Relaxed structures from a DFT study of AlCl3 adsorbed on bare monoclinic HfO2(-111)

They can include metastable forms and reference structures, such as a clean host or a free molecule. Learned potentials proposed many of the starting structures, and made any amorphous part.

A slab (AlCl3Hf36O72), relaxed in r2SCAN+rVV10 with the first 36 atoms held:
112
Lattice="11.8704 0 0 -4.9449 11.0328 0 0 0 30" pbc="T T F"
O 7.925 3.174 5
O 2.319 6.852 5
O -3.286 10.529 5
O 10.59 0.415 5.448
O 4.985 4.093 5.448
O -0.62 7.771 5.448
O 4.385 0.5 5.553
O -1.22 4.177 5.553
O 5.045 7.855 5.553
O 8.164 0.628 5.949
Hf 9.442 2.306 5.904
O 2.559 4.306 5.949
Hf 3.837 5.984 5.904
O -3.046 7.983 5.949
Hf -1.768 9.662 5.904
O 1.771 1.988 6.135
O 8.036 5.665 6.135
O 2.431 9.343 6.135
Hf 3.791 2.556 6.16
Hf -1.815 6.234 6.16
Hf 4.451 9.911 6.16
Hf 6.25 0.095 6.445
Hf 0.579 0.316 6.425
Hf 0.645 3.773 6.445
Hf 6.844 3.994 6.425
Hf 6.91 7.45 6.445
Hf 1.239 7.671 6.425
O 5.826 2.099 6.943
O 0.221 5.776 6.943
O 6.486 9.454 6.943
O -0.571 2.208 7.154
O 5.695 5.886 7.154
O 0.089 9.564 7.154
O 8.513 3.061 7.492
O 2.908 6.738 7.492
O -2.697 10.416 7.492
O 3.738 2.892 8.131
O -1.865 6.568 8.128
O 4.396 10.258 8.133
O 6.643 0.183 8.501
O 1.032 3.858 8.5
O 7.295 7.537 8.495
O 0.227 0.272 8.736
O 6.489 3.938 8.733
O 0.888 7.618 8.733
Hf 5.489 2.02 9.032
Hf -0.114 5.703 9.032
Hf 6.135 9.39 9.046
O 4.217 0.43 9.188
O -1.393 4.111 9.197
O 4.871 7.786 9.185
Hf -0.298 2.251 9.297
Hf 5.982 5.923 9.268
Hf 0.382 9.599 9.275
Hf 8.537 3.54 9.493
Hf 2.935 7.218 9.502
Hf -2.667 10.88 9.479
O 9.642 1.679 9.589
O 4.04 5.348 9.572
O -1.561 9.025 9.568
Hf 2.775 3.769 9.733
Hf -2.838 7.434 9.73
Hf 8.388 0.067 9.765
O 1.767 1.834 10.039
O 8.025 5.517 10.029
O 2.424 9.191 10.045
O 7.226 1.922 10.285
O 1.615 5.593 10.28
O -3.978 9.277 10.258
O 4.511 2.877 10.645
O -1.083 6.564 10.642
O 5.163 10.228 10.659
O -0.241 2.753 11.316
O 6.001 6.416 11.27
O 0.403 10.08 11.282
O 8.838 3.595 11.626
O 3.217 7.235 11.616
O -2.364 10.937 11.599
O 2.424 3.672 11.824
O -3.184 7.372 11.806
O 3.076 11.025 11.857
Hf 1.472 1.728 12.218
Hf 7.601 2.005 12.322
Hf 7.654 5.482 12.326
Hf 2 5.67 12.335
Hf 2.081 9.13 12.347
Hf -3.611 9.358 12.309
O 0.227 0.123 12.475
Hf 4.463 3.226 12.617
O 6.479 3.796 12.589
Hf -1.138 6.924 12.606
O 0.878 7.455 12.621
Hf 5.126 10.588 12.692
O 6.37 8.825 12.82
O 5.699 1.479 12.863
Hf -1.276 3.532 12.883
O 0.099 5.119 12.886
Hf 5.071 7.164 12.87
Hf -0.514 10.821 12.881
O 9.495 1.621 13.121
O 3.867 5.267 13.213
O -1.732 8.958 13.198
O 3.256 1.675 13.3
O -2.345 5.403 13.26
O 3.927 9.008 13.32
O 0.357 2.458 13.808
O 6.585 6.277 13.762
O 0.992 9.939 13.773
Cl 5.895 10.937 15.332
Al -0.14 1.923 15.384
Cl 10.138 3.427 15.597
Cl 1.332 1.97 16.872
